Relaxed structures: F-43m CdTe(110) on R-3m Ba3As2O8(01-12)

3 cells of CdTe(110) on 2 of Ba3As2O8(01-12), with [1-1-2] along [01-1-1]; the film is strained by +1.8% and −2.3% in the plane and +0.5% along its normal. The learned potential PET-MAD placed the film on the substrate, for up to three pairs of terminations. DFT then relaxed up to 6 Å on each side of the interface, with the rest of the substrate held and the rest of the film rigid, and the same atoms of each slab alone.

The strained slab of F-43m CdTe(110) alone (30 Cd and 30 Te atoms), relaxed in r2SCAN+rVV10:
60
Lattice="0 7.8091 0 -11.5038 0 0 0 0 34.56" pbc="T T F"
Te -1.35 2.299 6.645
Te -9.019 4.901 6.646
Te -5.184 7.506 6.646
Cd -3.992 2.075 7.449
Cd -0.157 4.678 7.449
Cd -7.827 7.28 7.45
Cd -0.509 1.19 9.079
Cd -8.179 3.792 9.08
Cd -4.343 6.395 9.08
Te -9.166 1.147 9.208
Te -5.332 3.751 9.209
Te -1.496 6.353 9.207
Cd -4.298 2.442 11.479
Te -1.462 2.409 11.479
Te -9.131 5.012 11.479
Cd -0.464 5.045 11.479
Cd -8.133 7.648 11.479
Te -5.296 7.615 11.479
Te -9.131 1.108 13.799
Cd -0.464 1.14 13.799
Cd -8.133 3.743 13.799
Te -5.296 3.711 13.799
Cd -4.298 6.346 13.799
Te -1.462 6.314 13.799
Cd -4.298 2.442 16.119
Te -1.462 2.409 16.119
Te -9.131 5.012 16.119
Cd -0.464 5.045 16.119
Cd -8.133 7.648 16.119
Te -5.296 7.615 16.119
Te -9.131 1.108 18.44
Cd -0.464 1.14 18.44
Cd -8.133 3.743 18.44
Te -5.296 3.711 18.44
Cd -4.298 6.346 18.44
Te -1.462 6.314 18.44
Cd -4.298 2.442 20.76
Te -1.462 2.409 20.76
Te -9.131 5.012 20.76
Cd -0.464 5.045 20.76
Cd -8.133 7.648 20.76
Te -5.296 7.615 20.76
Te -9.131 1.108 23.08
Cd -0.464 1.14 23.08
Cd -8.133 3.743 23.08
Te -5.296 3.711 23.08
Cd -4.298 6.346 23.08
Te -1.462 6.314 23.08
Te -1.501 2.447 25.352
Te -9.17 5.05 25.352
Te -5.336 7.653 25.352
Cd -4.35 2.488 25.481
Cd -0.516 5.091 25.481
Cd -8.185 7.695 25.481
Cd -0.166 0.774 27.114
Cd -7.835 3.377 27.114
Cd -4.001 5.981 27.114
Te -9.027 0.998 27.915
Te -5.193 3.601 27.915
Te -1.358 6.204 27.915
